Relaxed structures from a DFT study of the aqueous equilibrium [Ni(H2O)6]²⁺ + C2H2O2S²⁻ ⇌ [Ni(C2H2O2S)(H2O)4] + 2 H2O; ligand, in any protonation state: thioglycolate

They can include metastable forms and fragments. Learned potentials proposed many of the starting structures.

A dissolved species (2 C, 10 H, 1 Ni, 6 O and 1 S atoms, triplet), relaxed in B3LYP-D4 in a continuum of water:
20
pbc="F F F"
Ni 0.476 -0.219 -0.041
S -0.336 1.635 1.164
C -2.101 1.302 0.799
C -2.394 0.18 -0.201
O -1.436 -0.561 -0.613
O -3.58 0.021 -0.566
H -2.589 2.212 0.418
H -2.633 1.031 1.726
O 0.273 -1.526 1.645
O 2.545 0.002 0.44
O 1.083 -1.93 -1.182
O 0.861 1.04 -1.747
H 0.525 1.878 -1.375
H 2.695 0.257 1.365
H 1.098 -1.967 1.909
H 0.372 -2.234 -1.768
H 2.966 0.704 -0.083
H 1.837 -1.756 -1.769
H 0.068 -0.913 2.372
H 0.27 0.843 -2.493

A dissolved species (2 C, 8 H, 1 Ni, 5 O and 1 S atoms, triplet), relaxed in B3LYP-D4 in a continuum of water:
17
pbc="F F F"
Ni -0.206 0.337 -0.297
S -1.375 -1.548 -0.628
C -0.432 -2.594 0.538
C 0.705 -1.896 1.285
O 0.931 -0.658 1.045
O 1.371 -2.565 2.102
H -1.112 -3.018 1.294
H 0.007 -3.449 -0.001
O -1.268 1.587 -1.666
O 1.529 1.122 -1.187
O -0.404 1.941 1.047
H -1.324 1.223 -2.564
H -2.191 1.736 -1.401
H 1.486 2.071 -1.391
H 2.314 1.017 -0.625
H -0.246 2.817 0.659
H 0.214 1.875 1.793

A dissolved species (2 C, 12 H, 1 Ni, 7 O and 1 S atoms, triplet), relaxed in B3LYP-D4 in a continuum of water:
23
pbc="F F F"
Ni -0.34 0.322 0.549
S -0.462 -1.692 -0.744
C 0.817 -1.816 -2.076
C 1.744 -0.613 -2.054
O 1.421 0.405 -2.739
O 2.763 -0.654 -1.3
H 0.304 -1.875 -3.045
H 1.395 -2.735 -1.911
O -2.453 0.509 0.289
O -0.563 -0.879 2.301
O -0.508 2.013 1.887
O -0.1 1.741 -0.984
O 1.724 0.395 0.942
H 0.43 1.348 -1.727
H -0.449 -1.803 2.019
H -0.426 1.763 2.821
H 2.231 -0.007 0.189
H -2.703 -0.174 -0.357
H -0.962 1.961 -1.37
H -1.37 2.456 1.822
H -2.982 0.32 1.082
H -1.452 -0.839 2.69
H 1.939 -0.147 1.717

A dissolved species (2 C, 10 H, 1 Ni, 6 O and 1 S atoms, triplet), relaxed in B3LYP-D4 in a continuum of water:
20
pbc="F F F"
Ni 0.066 0.09 0.442
S 1.106 -1.077 -1.322
C -0.072 -0.497 -2.601
C -1.347 0.178 -2.091
O -1.423 0.524 -0.862
O -2.265 0.392 -2.914
H 0.419 0.242 -3.256
H -0.374 -1.333 -3.248
O -0.97 -1.696 1.056
O 1.521 -0.294 1.962
O -0.979 1.195 1.954
O 1.099 1.908 -0.029
H -0.714 -2.029 1.932
H -0.589 -2.33 0.421
H 2.418 -0.03 1.699
H 1.591 -1.239 2.173
H -0.923 0.793 2.835
H -1.929 1.261 1.766
H 1.56 2.318 0.722
H 1.803 1.623 -0.637

A dissolved species with 12 outer waters (2 C, 34 H, 1 Ni, 18 O and 1 S atoms, triplet), relaxed in B3LYP-D4 in a continuum of water:
56
pbc="F F F"
Ni 1.298 0.378 0.441
S 2.316 -0.725 -1.427
C 1.198 0.05 -2.643
C -0.159 0.465 -2.088
O -0.305 0.597 -0.83
O -1.083 0.696 -2.908
H 1.658 0.969 -3.043
H 1.032 -0.621 -3.497
O 0.507 -1.362 1.37
O 2.979 0.084 1.731
O 0.27 1.515 1.995
O 2.122 2.263 -0.154
H 1.216 -2.039 1.47
H -0.279 -1.783 0.944
H 3.767 0.433 1.27
H 3.128 -0.884 1.805
H 0.102 0.945 2.781
H -0.629 1.752 1.667
H 2.073 2.912 0.587
H 3.081 2.112 -0.299
O -4.295 2.699 -0.615
H -4.18 1.964 -1.278
H -5.153 2.534 -0.198
O -3.759 0.716 -2.375
H -2.783 0.77 -2.526
H -3.885 -0.182 -1.989
O 4.638 1.127 -0.406
H 5.461 1.358 -0.862
H 4.155 0.5 -0.998
O -3.945 -1.865 -1.361
H -3.218 -2.019 -0.712
H -4.759 -2.05 -0.869
O -2.851 -0.51 2.351
H -2.132 -0.512 3.015
H -2.671 0.297 1.805
O 2.431 -3.816 -0.767
H 2.278 -2.915 -1.149
H 3.167 -4.183 -1.281
O -0.391 -0.467 3.77
H 0.009 -0.987 3.032
H 0.03 -0.772 4.587
O 2.845 -2.728 1.696
H 2.837 -3.25 0.855
H 2.968 -3.368 2.413
O -1.933 -2.266 0.522
H -2.06 -3.175 0.834
H -2.325 -1.686 1.235
O -0.783 0.363 -5.608
H -0.879 0.481 -4.631
H -1.662 0.557 -5.965
O 1.719 3.824 2.095
H 1.163 3.033 2.291
H 2.46 3.773 2.718
O -2.182 1.632 0.786
H -2.942 2.111 0.377
H -1.663 1.253 0.035
